Relaxed point defects in PbMoO4 (I41/a)

Each is one defect in a periodic cell, named by the atoms that it adds and removes. Nearby atoms may have rearranged, and its site needn't be the most stable one. Unless it was free, the lattice is the bulk crystal's, which may come from another functional.

O in place of one Pb atom (Mo10O41Pb9, charge -3, atomic moments summing to 0.9 μB), loosely relaxed in r2SCAN:
60
Lattice="8.1821 2.7274 -6.0332 -2.7274 8.1821 -6.0332 8.1821 2.7274 6.0332" pbc="T T T"
O 6.215 7.988 -9.652
O 3.503 8.01 -8.49
O 7.6 10.793 -8.429
Mo 8.067 6.822 -7.446
Pb 5.499 9.934 -7.263
O 1.354 7.643 -6.626
O 3.786 5.984 -6.479
O 6.807 7.614 -6.477
O 9.463 11.642 -6.532
O 12.328 13.072 -6.54
O 6.895 4.893 -5.6
O 4.026 8.832 -5.455
O 12.206 10.314 -5.474
O 9.433 8.772 -5.433
O 6.989 10.246 -5.419
Mo 2.746 4.114 -4.675
Mo 8.157 4.119 -4.609
Pb -0.053 6.717 -4.469
Pb 5.363 6.814 -4.464
Pb 10.883 6.791 -4.549
Mo 2.693 9.529 -4.487
Pb 10.891 12.348 -4.501
Mo 8.176 9.487 -4.395
O 2.001 8.122 -3.66
O 7.444 2.845 -3.606
O 3.353 5.431 -3.611
O 8.901 5.365 -3.61
O 12.824 8.214 -3.598
O 7.372 8.187 -3.501
O 8.959 10.778 -3.424
O 11.658 5.083 -2.775
O 6.104 5.247 -2.52
O 10.068 8.28 -2.526
O 4.686 2.722 -2.392
O 0.651 5.351 -2.409
O 4.656 8.153 -2.408
O 6.264 10.653 -2.426
Pb 2.654 1.316 -1.573
Mo 10.893 4.088 -1.533
Pb 2.62 6.782 -1.526
Pb 13.678 6.796 -1.518
Mo 5.402 9.482 -1.461
Mo 10.814 9.541 -1.519
Mo 5.335 4.071 -1.447
Pb 8.273 6.568 -1.291
O 9.043 4.247 -1.005
O 3.948 4.846 -0.596
O 1.188 3.344 -0.454
O 10.509 5.704 -0.464
O 6.541 3.342 -0.414
O 6.588 8.748 -0.395
O 6.46 6.031 0.319
O 1.259 0.627 0.48
O 4.172 2.144 0.543
O 9.441 7.674 0.639
O 12.553 6.246 0.743
Mo 5.355 6.79 1.448
O 10.333 5.626 2.423
O 6.153 2.457 2.681
O 7.336 5.553 3.661

O in place of one Pb atom (Mo10O41Pb9, charge +1, atomic moments summing to 0.9 μB), loosely relaxed in r2SCAN:
60
Lattice="8.1821 2.7274 -6.0332 -2.7274 8.1821 -6.0332 8.1821 2.7274 6.0332" pbc="T T T"
O 6.262 7.945 -9.705
O 3.519 8.093 -8.538
O 7.499 10.898 -8.488
Mo 8.164 6.808 -7.586
Pb 5.423 9.406 -7.578
O 3.977 6.058 -6.581
O 1.477 7.572 -6.573
O 6.906 7.639 -6.61
O 9.597 11.491 -6.612
O 12.395 13.04 -6.553
O 7.23 10.474 -5.823
O 6.82 4.791 -5.567
O 4.109 8.832 -5.519
O 12.263 10.354 -5.474
O 9.562 8.749 -5.45
Mo 8.169 4.089 -4.632
Pb 0.004 6.772 -4.585
Pb 5.435 6.855 -4.59
Mo 8.258 9.605 -4.614
Mo 2.667 4.134 -4.489
Pb 10.808 6.769 -4.534
Mo 2.757 9.493 -4.522
Pb 10.998 12.325 -4.545
O 3.503 5.475 -3.666
O 1.943 8.161 -3.668
O 7.368 8.404 -3.672
O 7.545 2.778 -3.621
O 8.805 5.397 -3.632
O 12.812 8.264 -3.609
O 9 10.829 -3.587
O 2.081 2.982 -3.314
O 0.74 5.35 -2.554
O 6.129 5.468 -2.456
O 4.69 8.286 -2.547
O 10.11 8.282 -2.506
O 6.253 10.804 -2.45
O 5.209 2.893 -2.04
O 11.071 5.306 -1.991
Pb 2.718 6.824 -1.627
Pb 13.702 6.799 -1.554
Pb 2.66 1.376 -1.539
Pb 8.206 6.937 -1.517
Mo 5.46 9.544 -1.544
Mo 10.908 9.546 -1.537
Mo 10.747 3.803 -1.2
Mo 5.589 4.367 -1.22
O 4.038 4.888 -0.559
O 6.718 8.71 -0.565
O 1.22 3.336 -0.504
O 7.214 3.412 -0.393
O 9.077 4.729 -0.399
O 6.417 5.895 0.198
O 8.154 4.067 0.435
O 1.32 0.658 0.45
O 9.507 7.514 0.529
O 4.272 2.168 0.553
O 12.049 5.981 0.597
Mo 5.376 6.757 1.398
O 6.059 2.49 2.663
O 7.367 5.529 3.595

O in place of one Mo atom (Mo9O41Pb10, charge +2), loosely relaxed in r2SCAN:
60
Lattice="8.1821 2.7274 -6.0332 -2.7274 8.1821 -6.0332 8.1821 2.7274 6.0332" pbc="T T T"
O 6.152 8.215 -9.414
O 7.39 10.863 -8.42
Mo 8.115 7.017 -7.457
Pb 5.566 9.578 -7.462
O 1.407 7.644 -6.645
O 6.786 8.049 -6.614
O 3.863 5.967 -6.526
O 9.346 6.206 -6.525
O 9.417 11.541 -6.54
O 4.139 8.695 -5.707
O 6.515 5.546 -5.608
O 9.29 8.829 -5.608
O 6.759 10.487 -5.63
O 12.407 10.195 -5.392
Mo 8.029 9.592 -4.662
Mo 2.75 4.182 -4.582
Mo 2.824 9.396 -4.648
O 8.596 4.111 -4.54
Pb 11.127 6.787 -4.519
Pb 0.002 6.842 -4.423
Pb 5.52 6.685 -4.294
Pb 11.165 12.283 -4.281
O 9.075 5.067 -3.831
O 2.021 8.105 -3.709
O 7.227 8.296 -3.696
O 3.606 5.473 -3.643
O 8.819 10.763 -3.617
O 12.994 8.134 -3.507
O 4.741 7.95 -2.767
O 7.187 2.463 -2.734
O 11.675 10.607 -2.593
O 6.199 10.857 -2.596
O 6.248 5.25 -2.542
O 11.576 5.255 -2.548
O 0.793 5.419 -2.5
O 10.068 8.186 -2.483
O 4.606 2.674 -2.416
Mo 5.479 9.453 -1.815
Pb 2.744 1.424 -1.605
Mo 5.551 3.945 -1.532
Mo 10.862 4.059 -1.468
Pb 2.761 6.823 -1.512
Mo 10.832 9.474 -1.521
Pb 8.2 6.844 -1.397
Pb 13.672 6.98 -1.257
O 6.734 8.832 -0.762
O 4.24 10.038 -0.764
O 4.27 4.776 -0.641
O 9.586 4.913 -0.539
O 6.713 3.398 -0.299
O 4.278 2.107 0.533
O 12.128 6.081 0.471
O 9.58 7.643 0.528
O 6.814 6.27 0.67
O 1.281 0.748 0.757
Pb 8.149 4.195 1.497
Mo 5.486 6.841 1.686
O 6.336 2.315 2.487
O 10.222 5.676 2.487
O 7.371 5.781 3.626

O in place of one Mo atom (Mo9O41Pb10, charge -2), loosely relaxed in r2SCAN:
60
Lattice="8.1821 2.7274 -6.0332 -2.7274 8.1821 -6.0332 8.1821 2.7274 6.0332" pbc="T T T"
O 6.08 8.268 -9.603
O 3.484 8.052 -8.508
O 7.397 10.896 -8.494
Pb 5.406 9.655 -7.549
Mo 8.002 6.715 -7.373
O 4.023 6.027 -6.561
O 1.468 7.551 -6.518
O 6.889 7.906 -6.535
O 9.416 11.536 -6.546
O 12.41 13.063 -6.473
O 6.981 5.418 -6.138
O 3.99 8.751 -5.492
O 9.526 8.844 -5.465
O 6.957 10.44 -5.461
Pb 11.092 6.803 -4.765
Pb 5.665 6.744 -4.709
O 8.617 4.14 -4.641
Mo 2.714 3.995 -4.528
Mo 2.711 9.448 -4.491
Mo 8.208 9.584 -4.534
Pb 0.039 6.713 -4.258
Pb 10.956 12.379 -4.322
O 9.13 5.117 -3.917
O 7.435 8.289 -3.591
O 12.938 8.262 -3.618
O 3.422 5.261 -3.53
O 1.972 8.148 -3.516
O 8.928 10.785 -3.453
O 6.733 2.96 -2.994
O 4.352 2.648 -2.497
O 11.606 5.267 -2.543
O 10.169 8.254 -2.457
O 6.131 10.861 -2.482
O 0.624 5.305 -2.379
O 6.173 5.512 -2.359
O 4.676 8.305 -2.445
Mo 5.618 3.922 -1.748
Pb 2.727 1.444 -1.509
Mo 10.882 4.045 -1.509
Pb 2.842 6.595 -1.513
Pb 8.113 6.884 -1.473
Mo 10.905 9.52 -1.476
Mo 5.439 9.566 -1.481
Pb 13.756 6.87 -1.403
O 4.168 4.619 -0.738
O 1.354 3.36 -0.612
O 9.579 4.853 -0.589
O 6.786 8.836 -0.563
O 6.616 3.37 -0.395
O 4.293 7.469 0.431
O 12.225 6.054 0.529
O 9.659 7.529 0.524
O 4.146 2.022 0.576
O 6.891 6.198 0.58
O 1.354 0.688 0.76
Pb 8.144 4.093 1.516
Mo 5.527 6.853 1.516
O 10.079 5.408 2.387
O 6.171 2.537 2.516
O 7.329 5.736 3.368

O in place of one Mo atom (Mo9O41Pb10, charge -4), loosely relaxed in r2SCAN:
60
Lattice="8.1821 2.7274 -6.0332 -2.7274 8.1821 -6.0332 8.1821 2.7274 6.0332" pbc="T T T"
O 6.034 8.27 -9.587
O 3.349 8.05 -8.529
O 7.385 10.694 -8.495
Pb 5.449 9.702 -7.549
Mo 8.022 6.66 -7.209
O 9.254 11.624 -6.736
O 4.086 6.045 -6.644
O 1.459 7.431 -6.502
O 12.373 13.032 -6.369
O 7.001 7.993 -6.306
O 6.951 5.495 -6.042
O 3.919 8.717 -5.46
O 9.498 8.828 -5.484
O -1.106 8.584 -5.387
O 6.754 10.441 -5.405
Pb 5.613 6.793 -4.696
Pb 11.031 6.734 -4.625
Mo 8.072 9.492 -4.633
O 9.005 3.936 -4.503
Mo 2.813 3.972 -4.451
Mo 2.691 9.552 -4.516
Pb -0.019 6.774 -4.336
Pb 10.875 12.419 -4.326
O 9.898 4.778 -3.734
O 3.259 5.451 -3.578
O 7.394 8.248 -3.55
O 12.955 8.281 -3.569
O 8.794 10.694 -3.582
O 1.807 8.398 -3.488
O 6.689 2.818 -2.952
O 4.223 2.967 -2.73
O 6.287 5.487 -2.476
O 10.156 8.202 -2.493
O 4.626 8.443 -2.452
O 11.719 5.563 -2.423
O 6.06 10.953 -2.364
O 0.665 5.279 -2.127
Mo 5.61 3.969 -1.81
Mo 10.801 4.111 -1.813
Pb 2.663 1.403 -1.474
Pb 2.655 6.571 -1.489
Pb 8.139 6.855 -1.462
Mo 10.89 9.469 -1.504
Pb 13.734 6.87 -1.399
Mo 5.415 9.599 -1.404
O 4.218 4.733 -0.848
O 9.476 4.74 -0.816
O 1.391 3.225 -0.559
O 6.764 8.766 -0.574
O 6.59 3.399 -0.427
O 9.826 7.324 0.421
O 4.199 2.114 0.462
O 4.268 7.454 0.452
O 12.387 6.148 0.603
O 6.894 6.217 0.594
Pb 8.136 4.116 1.507
Mo 5.511 6.859 1.526
O 10.057 5.365 2.332
O 6.184 2.661 2.444
O 7.349 5.783 3.459

O in place of one Mo atom (Mo9O41Pb10, charge -6), loosely relaxed in r2SCAN:
60
Lattice="8.1821 2.7274 -6.0332 -2.7274 8.1821 -6.0332 8.1821 2.7274 6.0332" pbc="T T T"
O 5.985 8.286 -9.603
O 3.27 8.12 -8.537
O 7.329 10.794 -8.255
Pb 5.323 9.662 -7.546
Mo 8.002 6.713 -7.338
O 4.056 6.178 -6.616
O 9.338 11.606 -6.638
O 1.413 7.452 -6.531
O 7.02 7.978 -6.349
O -1.346 8.64 -6.154
O 6.896 5.484 -6.088
O 9.478 8.823 -5.585
O 12.308 10.201 -5.567
O 3.963 8.851 -5.366
O 6.755 10.367 -5.375
O 9.792 3.688 -4.775
Pb 5.643 6.807 -4.714
Mo 8.11 9.446 -4.652
Mo 2.781 4.027 -4.46
Pb 10.915 12.452 -4.458
Pb 10.491 6.019 -4.406
Pb -0.163 7.045 -4.436
Mo 2.709 9.54 -4.342
O 3.353 5.46 -3.595
O 7.522 8.125 -3.597
O 8.865 10.642 -3.603
O 1.989 8.12 -3.518
O 12.8 8.4 -3.489
O 6.807 2.767 -3.041
O 4.355 3.062 -2.938
O 11.898 5.064 -2.687
O 9.363 5.251 -2.659
O 6.351 5.501 -2.645
O 6.246 10.826 -2.473
O 10.161 8.152 -2.415
O 0.584 5.301 -2.285
O 4.64 8.488 -2.349
Mo 5.7 4.002 -1.942
Pb 2.782 1.4 -1.643
Mo 10.749 4.138 -1.568
Pb 2.73 6.586 -1.492
Pb 8.256 6.748 -1.468
Mo 10.855 9.503 -1.521
Pb 13.725 6.948 -1.438
Mo 5.44 9.693 -1.345
O 4.343 4.708 -0.968
O 1.329 3.234 -0.732
O 6.744 3.453 -0.562
O 15.028 5.013 -0.414
O 6.554 8.726 -0.375
O 9.784 4.863 -0.22
O 12.27 6.194 0.478
O 4.252 2.025 0.565
O 6.719 6.088 0.646
O 9.737 7.508 0.561
Pb 8.153 4.122 1.499
Mo 5.399 6.872 1.533
O 6.265 2.689 2.547
O 10.039 5.479 2.453
O 7.25 5.766 3.407

O in place of one Mo atom (Mo9O41Pb10, charge -3, atomic moments summing to 0.9 μB), loosely relaxed in r2SCAN:
60
Lattice="8.1821 2.7274 -6.0332 -2.7274 8.1821 -6.0332 8.1821 2.7274 6.0332" pbc="T T T"
O 6.061 8.285 -9.579
O 3.412 8.064 -8.524
O 7.43 10.814 -8.512
Pb 5.413 9.683 -7.538
Mo 8.015 6.695 -7.3
O 4.103 6.043 -6.616
O 1.501 7.42 -6.502
O 6.992 8 -6.45
O 9.261 11.528 -6.493
O 12.353 13.049 -6.444
O 6.979 5.498 -6.132
O 3.982 8.738 -5.488
O 9.527 8.805 -5.502
O 6.829 10.447 -5.43
Pb 11.044 6.729 -4.74
Pb 5.639 6.795 -4.711
Mo 8.155 9.543 -4.629
O 8.709 4.126 -4.507
Mo 2.718 9.469 -4.486
Mo 2.804 3.935 -4.41
Pb 10.928 12.386 -4.36
Pb 0.063 6.669 -4.253
O 9.318 5.068 -3.714
O 3.416 5.379 -3.571
O 7.443 8.284 -3.6
O 12.938 8.275 -3.596
O 1.96 8.198 -3.498
O 8.885 10.72 -3.542
O 6.69 2.902 -2.976
O 4.223 2.891 -2.719
O 11.729 5.273 -2.502
O 10.209 8.174 -2.463
O 4.694 8.377 -2.474
O 6.215 5.532 -2.397
O 6.08 10.959 -2.413
O 0.688 5.293 -2.309
Mo 5.602 3.958 -1.813
Pb 2.705 1.439 -1.58
Mo 10.851 4.042 -1.588
Pb 2.777 6.529 -1.515
Pb 8.142 6.864 -1.486
Mo 10.929 9.473 -1.504
Mo 5.419 9.611 -1.456
Pb 13.76 6.893 -1.425
O 4.155 4.649 -0.803
O 9.503 4.815 -0.715
O 1.393 3.302 -0.624
O 6.769 8.868 -0.567
O 6.551 3.378 -0.428
O 12.27 6.072 0.543
O 4.276 7.486 0.461
O 4.167 2.013 0.55
O 6.873 6.239 0.577
O 9.748 7.367 0.581
O 1.405 0.651 0.826
Pb 8.128 4.119 1.506
Mo 5.513 6.872 1.536
O 10.057 5.305 2.382
O 6.188 2.581 2.488
O 7.332 5.799 3.382

O in place of one Mo atom (Mo9O41Pb10, charge -5, atomic moments summing to 0.9 μB), loosely relaxed in r2SCAN:
60
Lattice="8.1821 2.7274 -6.0332 -2.7274 8.1821 -6.0332 8.1821 2.7274 6.0332" pbc="T T T"
O 6.054 8.238 -9.525
O 3.316 8.127 -8.485
O 7.299 10.863 -8.477
Pb 5.359 9.682 -7.562
Mo 8.021 6.687 -7.215
O 9.176 11.686 -6.699
O 4.043 6.144 -6.564
O 1.393 7.441 -6.49
O 12.183 13.044 -6.529
O 7.018 8.019 -6.365
O 6.932 5.523 -6.036
O 9.493 8.938 -5.52
O 12.353 10.19 -5.492
O 3.898 8.838 -5.413
O 6.751 10.417 -5.401
Pb 5.616 6.862 -4.674
Mo 8.101 9.542 -4.617
Pb 10.874 12.369 -4.461
Mo 2.814 3.975 -4.416
Mo 2.664 9.546 -4.367
Pb 0.022 6.63 -4.302
Pb 10.846 6.551 -4.344
O 3.407 5.423 -3.58
O 7.511 8.208 -3.595
O 8.823 10.754 -3.552
O 1.98 8.135 -3.5
O 12.867 8.315 -3.458
O 6.728 2.777 -3.076
O 9.481 5.438 -2.977
O 4.265 2.943 -2.846
O 11.976 5.171 -2.708
O 6.329 5.478 -2.632
O 6.177 10.816 -2.463
O 10.188 8.211 -2.423
O 4.772 8.337 -2.339
O 0.678 5.277 -2.218
Mo 5.673 3.972 -1.936
Mo 10.696 4.198 -1.752
Pb 2.729 1.518 -1.623
Pb 8.256 6.704 -1.604
Pb 2.745 6.557 -1.496
Mo 10.867 9.53 -1.46
Pb 13.781 6.884 -1.421
Mo 5.437 9.636 -1.348
O 4.298 4.687 -0.981
O 6.688 3.44 -0.562
O 1.384 3.319 -0.537
O 9.561 4.846 -0.495
O 6.642 8.844 -0.324
O 0.856 0.596 -0.042
O 12.266 6.137 0.504
O 4.189 2.069 0.575
O 9.752 7.421 0.601
O 6.741 6.127 0.652
O 1.67 0.559 1.015
Pb 8.147 4.118 1.491
Mo 5.44 6.846 1.592
O 10.046 5.376 2.425
O 6.291 2.647 2.521
O 7.358 5.742 3.478

Pb in place of one O atom (Mo10O39Pb11, charge +2), loosely relaxed in r2SCAN:
60
Lattice="8.1821 2.7274 -6.0332 -2.7274 8.1821 -6.0332 8.1821 2.7274 6.0332" pbc="T T T"
O 5.98 8.137 -9.473
O 7.489 10.987 -8.479
Pb 5.432 9.61 -7.485
Mo 7.992 6.662 -7.14
O 1.462 7.624 -6.679
O 4.028 6.107 -6.563
O 12.415 13.228 -6.639
O 6.754 7.781 -6.486
O 9.487 11.497 -6.477
O 9.217 5.649 -6.166
O 6.792 5.266 -5.711
O 4.007 8.888 -5.571
O 9.381 8.733 -5.495
O 12.259 10.281 -5.542
O 6.869 10.388 -5.53
Pb -0.406 8.316 -4.873
Mo 8.145 4.554 -4.681
Mo 2.957 4.011 -4.647
Mo 8.157 9.605 -4.559
Pb 11.103 12.332 -4.617
Pb 10.946 6.849 -4.5
Pb 5.289 6.937 -4.537
Mo 2.761 9.583 -4.508
Pb 0.045 5.446 -4.23
O 7.567 3.07 -3.961
O 3.51 5.288 -3.564
O 12.813 8.163 -3.6
O 8.98 10.873 -3.619
O 2.161 8.298 -3.488
O 7.406 8.402 -3.505
O 8.917 5.537 -3.442
O 4.781 2.818 -2.571
O 11.661 10.675 -2.615
O 6.254 10.962 -2.588
O 11.689 5.317 -2.466
O 6.194 5.443 -2.495
O 10.136 8.187 -2.492
O 4.799 8.333 -2.375
O 0.856 5.039 -2.018
Pb 2.88 1.432 -1.885
Mo 5.43 4.16 -1.561
Pb 13.602 6.837 -1.572
Pb 8.182 6.93 -1.625
Pb 2.707 6.814 -1.456
Mo 10.903 9.501 -1.543
Mo 5.508 9.711 -1.547
Mo 10.952 4.079 -1.437
O 4.127 4.84 -0.571
O 6.661 3.457 -0.511
O 9.673 4.866 -0.51
O 6.768 9.179 -0.405
O 9.966 7.483 0.29
O 12.481 6.013 0.496
O 4.02 1.979 0.658
O 6.715 6.339 0.681
Pb 8.183 4.112 1.441
Mo 5.273 6.847 1.581
O 10.257 5.498 2.318
O 6.244 2.707 2.448
O 7.33 5.692 3.633

Pb in place of one O atom (Mo10O39Pb11, charge +4), loosely relaxed in r2SCAN:
60
Lattice="8.1821 2.7274 -6.0332 -2.7274 8.1821 -6.0332 8.1821 2.7274 6.0332" pbc="T T T"
O 6.178 8.104 -9.594
O 3.492 8.151 -8.479
O 7.549 10.9 -8.35
Mo 7.948 6.638 -7.51
Pb 5.455 9.561 -7.522
O 3.892 6.106 -6.554
O 6.731 7.516 -6.58
O 8.877 5.511 -6.467
O 1.454 7.608 -6.513
O 9.615 11.479 -6.462
O 7.104 10.375 -5.588
O 9.497 8.827 -5.484
O 12.398 10.345 -5.544
O 6.267 4.893 -5.386
O 4.333 9.035 -5.374
Mo 7.755 4.144 -4.896
Mo 2.716 3.922 -4.601
Pb 10.828 7.122 -4.558
Pb 5.266 6.894 -4.471
Mo 8.217 9.59 -4.483
Pb 0.114 6.149 -4.423
Mo 3.029 9.718 -4.409
Pb 10.945 12.197 -4.435
O 8.762 5.196 -3.89
O 7.367 2.918 -3.738
O 3.404 5.229 -3.67
O 7.425 8.249 -3.651
O 12.698 8.265 -3.604
O 2.108 8.414 -3.601
O 9.103 10.839 -3.486
O 6.552 10.684 -2.803
O 4.708 2.807 -2.513
O 11.481 5.158 -2.545
O 6.074 5.43 -2.463
O 10.081 8.286 -2.509
O 0.782 5.07 -2.36
O 4.631 8.623 -2.21
Pb 2.877 1.424 -1.781
Pb 8.192 6.705 -1.673
Pb 13.342 6.931 -1.635
Mo 5.399 4.126 -1.496
Pb 2.767 6.856 -1.453
Mo 10.834 9.597 -1.526
Mo 5.802 9.724 -1.537
Mo 10.943 3.991 -1.266
O 7.043 8.795 -0.718
O 6.739 3.454 -0.564
O 4.093 4.86 -0.52
O 9.631 4.794 -0.409
O 12.104 5.903 0.387
O 6.695 6.143 0.52
O 9.537 7.352 0.487
O 4.487 2.278 0.615
Pb 8.152 4.171 1.459
Mo 5.41 6.813 1.511
Pb 2.695 1.066 1.605
O 10.179 5.384 2.478
O 6.371 2.786 2.708
O 7.096 5.597 3.407
O 8.011 2.832 5.731

Pb in place of one O atom (Mo10O39Pb11, charge -2), loosely relaxed in r2SCAN:
60
Lattice="8.1821 2.7274 -6.0332 -2.7274 8.1821 -6.0332 8.1821 2.7274 6.0332" pbc="T T T"
O 6.236 8.2 -9.554
O 3.582 8.118 -8.572
O 7.562 10.881 -8.39
Pb 5.485 9.629 -7.561
Mo 8.211 6.827 -7.475
O 12.288 13.012 -6.772
O 1.598 7.442 -6.663
O 4.106 6.035 -6.592
O 6.962 7.59 -6.473
O 9.599 11.434 -6.439
O 4.064 8.777 -5.573
O 7.06 10.404 -5.595
O 9.488 8.67 -5.535
O 12.34 10.289 -5.468
O 6.496 4.843 -5.365
Pb 5.403 6.869 -4.597
Mo 2.806 9.518 -4.553
Mo 8.28 9.583 -4.599
Pb 11.069 12.312 -4.6
Mo 2.862 3.981 -4.514
Pb 10.75 6.553 -4.454
Pb 0.349 6.636 -4.45
Mo 7.749 4.458 -4.071
O 9.149 10.822 -3.651
O 3.556 5.347 -3.61
O 2.026 8.203 -3.625
O 8.693 6.002 -3.535
O 7.431 8.499 -3.503
O 12.893 8.389 -3.402
O 7.232 3.158 -2.88
O 4.593 8.322 -2.678
O 6.228 10.891 -2.659
O 4.66 2.916 -2.588
O 10.247 8.221 -2.562
O 11.643 5.191 -2.45
O 0.845 5.365 -2.387
O 6.238 5.534 -2.351
Pb 2.947 1.308 -1.724
Mo 5.405 9.593 -1.742
Mo 11.057 9.489 -1.62
Mo 5.524 4.087 -1.533
Pb 8.176 6.982 -1.515
Mo 10.968 3.979 -1.355
Pb 2.831 6.735 -1.441
Pb 13.699 6.82 -1.444
O 6.563 8.781 -0.701
O 4.184 4.807 -0.611
O 1.291 3.296 -0.52
O 9.619 4.799 -0.535
O 6.617 3.331 -0.356
O 4.267 1.999 0.464
O 12.255 5.898 0.49
O 9.842 7.449 0.485
O 6.709 6.117 0.643
Pb 1.339 0.551 0.668
Pb 8.142 4.171 1.52
Mo 5.447 6.887 1.604
O 6.246 2.649 2.461
O 10.169 5.495 2.494
O 7.434 5.569 3.585

Pb in place of one O atom (Mo10O39Pb11, charge +3, atomic moments summing to 0.8 μB), loosely relaxed in r2SCAN:
60
Lattice="8.1821 2.7274 -6.0332 -2.7274 8.1821 -6.0332 8.1821 2.7274 6.0332" pbc="T T T"
O 6.204 8.097 -9.598
O 3.519 8.134 -8.496
O 7.554 10.941 -8.318
Mo 7.986 6.668 -7.506
Pb 5.474 9.568 -7.529
O 3.901 6.069 -6.572
O 6.765 7.569 -6.587
O 8.999 5.63 -6.468
O 1.476 7.59 -6.532
O 9.639 11.48 -6.459
O 6.374 4.933 -5.572
O 7.098 10.404 -5.558
O 9.479 8.833 -5.462
O 12.378 10.347 -5.529
O 4.297 8.953 -5.437
Mo 7.8 4.134 -4.823
Mo 2.702 3.917 -4.621
Pb 10.838 7.131 -4.56
Pb 0.116 6.212 -4.457
Pb 5.329 6.822 -4.55
Mo 8.211 9.601 -4.46
Mo 3.009 9.663 -4.459
Pb 10.968 12.219 -4.425
O 8.75 5.274 -3.82
O 7.391 2.87 -3.694
O 3.426 5.2 -3.695
O 7.407 8.274 -3.617
O 12.724 8.284 -3.585
O 2.119 8.38 -3.608
O 9.1 10.845 -3.467
O 6.515 10.724 -2.761
O 4.695 2.779 -2.486
O 11.483 5.17 -2.516
O 6.084 5.382 -2.476
O 10.075 8.289 -2.526
O 0.779 5.099 -2.396
O 4.615 8.559 -2.22
Pb 2.847 1.409 -1.756
Pb 8.157 6.725 -1.665
Pb 13.442 6.895 -1.6
Mo 5.402 4.1 -1.487
Pb 2.791 6.909 -1.477
Mo 10.856 9.58 -1.545
Mo 5.724 9.729 -1.526
Mo 10.954 4.027 -1.229
O 6.976 8.851 -0.642
O 6.733 3.424 -0.54
O 4.108 4.858 -0.519
O 9.625 4.832 -0.384
O 15.931 5.473 -0.355
O 12.086 5.888 0.361
O 6.677 6.125 0.508
O 9.521 7.383 0.49
O 4.447 2.231 0.596
Pb 8.144 4.155 1.482
Mo 5.412 6.82 1.51
Pb 2.586 1.114 1.63
O 10.186 5.387 2.477
O 6.377 2.73 2.651
O 7.155 5.572 3.437

Pb in place of one O atom (Mo10O39Pb11, charge +1, atomic moments summing to 0.9 μB), loosely relaxed in r2SCAN:
60
Lattice="8.1821 2.7274 -6.0332 -2.7274 8.1821 -6.0332 8.1821 2.7274 6.0332" pbc="T T T"
O 5.965 8.116 -9.502
O 7.494 10.965 -8.414
Pb 5.44 9.603 -7.5
Mo 8.013 6.671 -7.139
O 1.45 7.624 -6.667
O 4.045 6.136 -6.578
O 6.776 7.8 -6.471
O 9.506 11.52 -6.456
O 9.244 5.671 -6.201
O 6.82 5.282 -5.766
O 4.007 8.877 -5.553
O 9.371 8.748 -5.488
O 12.187 10.289 -5.534
O 6.871 10.413 -5.514
Pb -0.47 8.194 -4.806
Mo 8.118 4.472 -4.689
Mo 2.991 4.026 -4.645
Pb 5.329 6.941 -4.561
Pb 11.108 12.334 -4.596
Pb 10.881 6.767 -4.47
Mo 2.758 9.587 -4.501
Mo 8.149 9.614 -4.546
Pb 0.04 5.337 -4.262
O 7.679 2.963 -3.887
O 3.539 5.31 -3.57
O 12.764 8.197 -3.552
O 8.97 10.874 -3.599
O 8.961 5.618 -3.5
O 2.122 8.324 -3.471
O 7.386 8.414 -3.495
O 4.776 2.825 -2.559
O 11.64 10.711 -2.596
O 6.243 10.987 -2.57
O 11.696 5.309 -2.475
O 6.231 5.409 -2.541
O 10.125 8.211 -2.499
O 4.769 8.355 -2.4
O 0.866 5.064 -2.03
Pb 2.853 1.44 -1.831
Pb 8.199 6.855 -1.705
Mo 5.45 4.16 -1.566
Pb 13.632 6.883 -1.561
Mo 5.473 9.723 -1.552
Pb 2.68 6.808 -1.454
Mo 10.893 9.512 -1.539
Mo 10.966 4.086 -1.424
O 4.154 4.869 -0.599
O 15.105 5.048 -0.6
O 6.683 3.451 -0.519
O 9.693 4.887 -0.501
O 6.704 9.162 -0.409
O 10.039 7.506 0.265
O 12.521 6.033 0.5
O 4.065 2.005 0.627
O 6.619 6.273 0.644
Pb 8.175 4.127 1.458
Mo 5.219 6.833 1.569
O 10.277 5.519 2.318
O 6.256 2.717 2.447
O 7.355 5.717 3.606

Pb in place of one O atom (Mo10O39Pb11, charge -1, atomic moments summing to 1 μB), loosely relaxed in r2SCAN:
60
Lattice="8.1821 2.7274 -6.0332 -2.7274 8.1821 -6.0332 8.1821 2.7274 6.0332" pbc="T T T"
O 6.252 8.226 -9.583
O 3.555 8.144 -8.585
O 7.556 10.919 -8.461
Pb 5.486 9.622 -7.583
Mo 8.267 6.776 -7.423
O 12.529 13.1 -6.689
O 4.096 6.069 -6.624
O 1.569 7.483 -6.643
O 7.007 7.546 -6.455
O 9.58 11.476 -6.498
O 3.937 8.819 -5.608
O 7.021 10.344 -5.574
O 9.473 8.678 -5.526
O 12.372 10.323 -5.496
O 6.402 4.899 -5.321
Pb 5.341 6.907 -4.619
Mo 8.242 9.544 -4.579
Mo 2.703 9.558 -4.572
Pb 11.034 12.301 -4.575
Mo 2.838 3.994 -4.514
Pb 10.881 6.766 -4.48
Pb 0.33 6.609 -4.43
Mo 7.613 4.483 -3.989
O 9.121 10.806 -3.667
O 3.537 5.362 -3.614
O 2.021 8.23 -3.605
O 8.922 5.76 -3.513
O 7.437 8.389 -3.507
O 12.948 8.4 -3.438
O 7.129 3.051 -2.873
O 6.283 10.784 -2.741
O 4.578 2.936 -2.57
O 10.232 8.264 -2.561
O 11.681 5.262 -2.468
O 4.622 8.237 -2.541
O 0.854 5.298 -2.385
O 6.286 5.489 -2.385
Pb 2.933 1.313 -1.772
Mo 5.504 9.538 -1.729
Pb 8.28 6.91 -1.555
Mo 11.027 9.537 -1.608
Mo 5.504 4.077 -1.54
Pb 2.821 6.766 -1.469
Mo 10.979 4.022 -1.431
Pb 13.716 6.843 -1.428
O 4.217 4.878 -0.612
O 6.706 8.832 -0.648
O 1.365 3.259 -0.452
O 9.64 4.783 -0.541
O 6.534 3.303 -0.324
O 4.069 2.042 0.536
O 12.233 5.923 0.5
O 9.822 7.461 0.472
Pb 1.179 0.574 0.583
O 6.766 6.149 0.622
Pb 8.156 4.143 1.496
Mo 5.484 6.908 1.561
O 6.211 2.608 2.47
O 10.141 5.487 2.468
O 7.489 5.503 3.665
